Relaxed point defects in Ca3AlAgAs2Se2 (Cc)

Each is one defect in a periodic cell, named by the atoms that it adds and removes. Nearby atoms may have rearranged, and its site needn't be the most stable one. Unless it was free, the lattice is the bulk crystal's, which may come from another functional.

One Se vacancy (Ag8Al8As16Ca24Se15), relaxed in HSE06:
71
Lattice="0.083 -10.0833 -7.1186 0.083 10.0833 -7.1186 12.6663 0 0.0156" pbc="T T T"
Ca 6.682 0.953 -12.498
As 7.692 3.557 -11.526
Al 10.133 3.853 -11.476
Al 3.818 -1.115 -11.422
As 1.362 -1.432 -11.287
Se 8.527 -0.848 -10.99
Se 2.273 4.242 -10.955
Ca 1.712 1.419 -10.802
Se 11.434 1.855 -10.776
Se 5.146 -3.177 -10.71
Ca 8.037 -3.68 -10.481
As 4.638 0.876 -10.227
As 10.929 -4.144 -10.102
Ca 5.037 3.846 -10.083
Ca 11.249 -1.133 -10.014
Ag 2.401 -3.314 -9.872
Ag 8.472 1.888 -9.764
Ca 0.238 -6.006 -8.792
Ca 6.622 -0.914 -8.75
Ca 0.217 4.065 -8.831
Al 3.754 -8.954 -7.867
Al 3.715 1.136 -7.927
Al 10.075 6.158 -7.893
As 7.63 6.472 -7.922
As 1.269 1.441 -7.821
As 1.313 -8.621 -7.678
Al 10.134 -3.828 -7.733
Ca 8.05 -6.465 -7.538
Se 2.169 -4.202 -7.433
As 7.764 -3.365 -7.358
Se 8.452 0.948 -7.367
Se 2.158 5.866 -7.402
Se 5.105 -6.921 -7.256
Ca 1.626 -1.385 -7.183
Se 5.057 3.19 -7.161
Se 11.395 8.184 -7.205
Se 11.381 -1.799 -7.087
Ca 1.654 8.698 -7.14
Ca 7.984 3.759 -6.905
As 10.906 -5.906 -6.652
As 4.509 -0.843 -6.679
As 4.567 9.22 -6.656
Ca 11.143 -8.943 -6.564
Ca 4.917 -3.854 -6.566
As 10.873 4.213 -6.563
Ca 4.894 6.261 -6.516
Ca 11.197 1.217 -6.447
Ag 2.404 -6.738 -6.279
Ag 2.261 3.246 -6.287
Ag 8.496 8.293 -6.299
Ag 8.638 -1.186 -5.505
Ca 6.301 1.108 -5.353
Ca 0.22 -4.1 -5.255
Ca 0.148 6.064 -5.252
Al 3.685 -1.119 -4.35
As 1.25 -1.454 -4.193
Al 10.079 3.921 -4.187
Ca 7.976 -3.698 -3.896
Se 2.059 4.198 -3.884
As 7.69 3.43 -3.839
Se 5.069 -3.112 -3.688
Se 11.34 1.849 -3.559
Ca 1.585 1.371 -3.526
Ag 8.686 0.715 -3.396
As 10.822 -4.226 -3.105
As 4.474 0.851 -3.093
Ca 11.177 -1.268 -2.99
Ca 4.786 3.862 -2.995
Ag 2.291 -3.271 -2.694
Ca 6.428 -1.023 -1.814
Se 8.412 0.741 -0.59
